Relaxed surfaces of Bi8Zr3Ti5O28 (P1)

Miller indices refer to the conventional cell with roughly a = 7.5 Å, b = 7.5 Å, c = 10.7 Å, alpha = 90.5°, beta = 90.1°, gamma = 90.1°. A slab's termination, or an adsorbate's site, needn't be the most stable one. Unless it was free, the lattice is the bulk crystal's, which may come from another functional.

A (100) slab (16 Bi, 56 O, 10 Ti and 6 Zr atoms), relaxed in r2SCAN with the first 32 atoms held:
88
Lattice="7.5101 0 0 -0.1512 10.7057 0 0 0 29.0975" pbc="T T F"
Zr 3.184 8.519 11.747
O 5.178 5.072 11.768
Bi 6.715 3.523 11.853
O 1.172 4.763 11.854
O 3.548 6.978 13.114
O 6.347 7.298 13.126
O -0.034 9.701 13.14
O 2.843 9.863 13.309
Ti 1.263 0.521 13.535
Ti 5.058 5.836 13.593
Bi 4.742 0.767 13.745
Bi 1.714 5.669 13.771
O 7.456 1.72 13.915
O 6.466 4.47 13.906
O 2.809 1.755 14.033
O 3.621 4.573 14.127
Bi 6.694 8.427 14.971
O 1.39 3.88 15.248
O 4.993 2.387 15.311
O 5.252 6.556 15.35
Ti 3.17 3.148 15.423
O 1.004 7.417 15.447
O 1.254 10.466 15.427
Zr 6.972 3.147 15.478
Bi 2.809 8.921 15.546
O 4.785 10.132 15.568
O 7.299 1.633 16.869
O 2.575 1.9 16.878
O 3.625 4.267 16.939
O 6.599 4.455 17.045
Ti 1.3 0.457 17.316
Zr 4.915 5.872 17.266
Bi 6.574 8.099 7.231
O 1.416 3.451 7.518
O 4.957 2.89 7.587
O 5.548 6.441 7.868
O 1.454 10.553 8.004
Zr 6.96 3.146 8.115
Ti 3.17 3.183 8.218
Bi 2.75 8.845 8.185
O 5.306 9.409 8.243
O 0.884 7.706 8.261
O 7.345 1.625 9.245
O 3.48 4.522 9.342
O 2.777 1.939 9.491
O 6.688 4.429 9.543
Ti 1.376 0.42 9.726
Zr 5.015 5.935 9.774
Bi 5.558 0.069 9.919
Bi 1.076 6.189 10.049
O 3.462 7.24 9.99
O 2.746 9.837 10.09
O 6.593 7.098 10.406
O -0.138 9.964 10.365
O 5.133 9.234 11.489
O 4.907 1.981 11.635
Bi 2.958 2.824 11.588
O 1.251 7.768 11.568
O 1.611 1.096 11.658
Ti 6.946 8.498 11.765
O 3.415 7.204 17.522
O 2.549 9.833 17.549
Bi 5.545 0.243 17.583
Bi 0.843 6.079 17.651
O 7.244 9.903 17.738
O 6.473 7.098 17.864
Bi 2.957 3.099 18.796
O 5.042 9.234 19.035
O 1.397 1.269 19.091
O 4.738 4.94 19.192
O 1.107 7.628 19.217
Zr 3.076 8.52 19.165
O 1.223 4.752 19.527
Ti 6.761 8.404 19.533
O 4.635 1.897 19.729
Bi 6.651 3.2 19.835
O 2.733 10.046 20.465
O 3.386 7.105 20.597
O 6.075 7.188 20.647
O -0.023 9.668 20.647
Ti 1.068 0.573 20.782
Ti 4.878 5.647 20.863
O 7.162 1.642 21.166
Bi 1.711 5.955 21.249
Bi 4.204 0.642 21.434
O 6.226 4.505 21.398
O 3.414 4.806 21.67
O 2.352 1.454 21.839

A (-112) slab (24 Bi, 84 O, 15 Ti and 9 Zr atoms), relaxed in r2SCAN with the first 44 atoms held:
132
Lattice="10.5155 0 0 -0.1185 15.2217 0 0 0 24.8989" pbc="T T F"
O 7.169 1.572 11.295
O 10.022 5.408 11.286
O 7.15 9.216 11.297
O 7.348 11.99 11.297
O 9.882 13.014 11.253
O 9.839 8.245 11.422
O 9.895 0.648 11.454
O 7.37 4.397 11.459
Bi 0.539 11.197 11.629
Ti 5.968 3.084 11.723
Bi 0.643 3.581 11.657
Ti 0.722 6.914 11.715
Bi 5.946 7.404 11.694
Ti 5.914 10.718 11.685
Ti 0.637 14.498 11.754
Bi 5.754 14.998 11.786
O 4.594 4.414 12.007
O 2.11 8.197 11.985
O 4.55 12.062 12.002
O 2.173 0.553 12.146
O 1.93 5.394 12.136
O 4.722 9.217 12.134
O 1.827 12.995 12.131
O 4.721 1.594 12.196
O 9.752 3.393 13.542
O 7.263 7.256 13.549
O 9.708 10.998 13.547
Bi 8.093 12.394 13.504
O 7.181 14.858 13.548
Bi 9.035 0.965 13.567
Ti 3.274 1.256 13.594
O 2.622 2.956 13.593
O 6.578 3.226 13.63
Bi 8.122 4.767 13.641
Zr 3.398 4.985 13.604
O 4.253 6.874 13.646
O 0.085 7.013 13.594
Bi 9.01 8.573 13.593
Zr 3.231 8.834 13.593
O 2.421 10.689 13.646
O 6.534 10.857 13.556
Zr 3.333 12.631 13.583
O 4.208 14.528 13.581
O -0.06 14.578 13.591
O 2.04 8.146 7.597
O 2.084 0.579 7.652
O 4.832 1.498 7.663
O 4.592 4.329 7.68
O 1.863 5.32 7.699
O 4.77 9.216 7.654
O 4.614 12.075 7.676
O 1.745 12.98 7.714
Bi 0.466 3.636 7.939
Bi 6.158 7.51 7.885
Bi 6.113 15.013 7.931
Bi 0.311 11.306 7.96
Ti 0.809 6.955 8.23
Ti 5.835 3.119 8.25
O 9.909 5.433 8.326
O 7.228 9.294 8.316
Ti 5.794 10.806 8.258
Ti 0.734 14.612 8.283
O 9.956 0.569 8.373
O 7.265 1.588 8.366
O 7.277 4.274 8.388
O 9.9 8.133 8.398
O 7.273 11.964 8.515
O 9.797 13.087 8.47
Bi 3.313 1.214 9.245
Bi 3.211 8.833 9.212
Bi 3.388 5.027 9.27
Bi 3.301 12.645 9.253
O 4.739 7.178 9.451
O 1.762 10.959 9.51
O 4.678 14.742 9.5
O 1.834 3.365 9.571
O 7.564 6.942 9.742
Ti 8.366 12.707 9.74
O 7.621 14.445 9.737
Zr 8.725 1.21 9.777
O 9.581 3.126 9.817
Zr 8.447 5.064 9.752
Zr 8.677 8.882 9.753
O 9.514 10.772 9.794
O 5.217 3.035 9.93
O 1.458 6.909 9.899
O 5.125 10.694 9.903
O 1.396 14.585 9.957
O 1.84 5.313 15.034
O 2.175 0.624 15.136
O 4.715 1.521 15.083
O 4.757 9.161 15.098
O 1.832 12.987 15.082
O 4.552 4.455 15.329
O 2.075 8.2 15.268
O 4.52 12.044 15.268
Bi 5.646 14.818 15.315
Bi 0.878 3.412 15.367
Bi 5.709 7.207 15.359
Bi 0.88 11.06 15.353
Ti 0.691 6.791 15.516
Ti 5.93 10.633 15.522
Ti 0.652 14.457 15.526
Ti 5.9 2.976 15.562
O 7.321 12.101 15.748
O 9.905 0.731 15.805
O 9.843 8.267 15.803
O 7.302 4.481 15.906
O 7.19 1.496 15.977
O 9.951 5.211 15.954
O 7.173 9.089 15.994
O 9.988 12.918 16.069
O 4.194 6.878 16.946
O 2.36 10.683 16.898
O 4.157 14.403 16.911
O 2.289 3.199 16.991
Ti 8.583 4.868 17.104
Bi 2.931 0.801 17.175
Zr 8.633 1.132 17.212
Zr 8.586 8.624 17.228
Zr 8.502 12.484 17.233
O 5.391 3.04 17.329
O 1.116 6.934 17.316
Bi 2.719 8.324 17.344
O 5.55 10.85 17.322
O 1.135 14.728 17.289
Bi 3.872 4.542 17.395
Bi 3.852 12.146 17.351
O 8.245 6.625 17.743
O 8.952 3.126 17.752
O 8.927 10.556 17.846
O 8.145 14.432 17.833
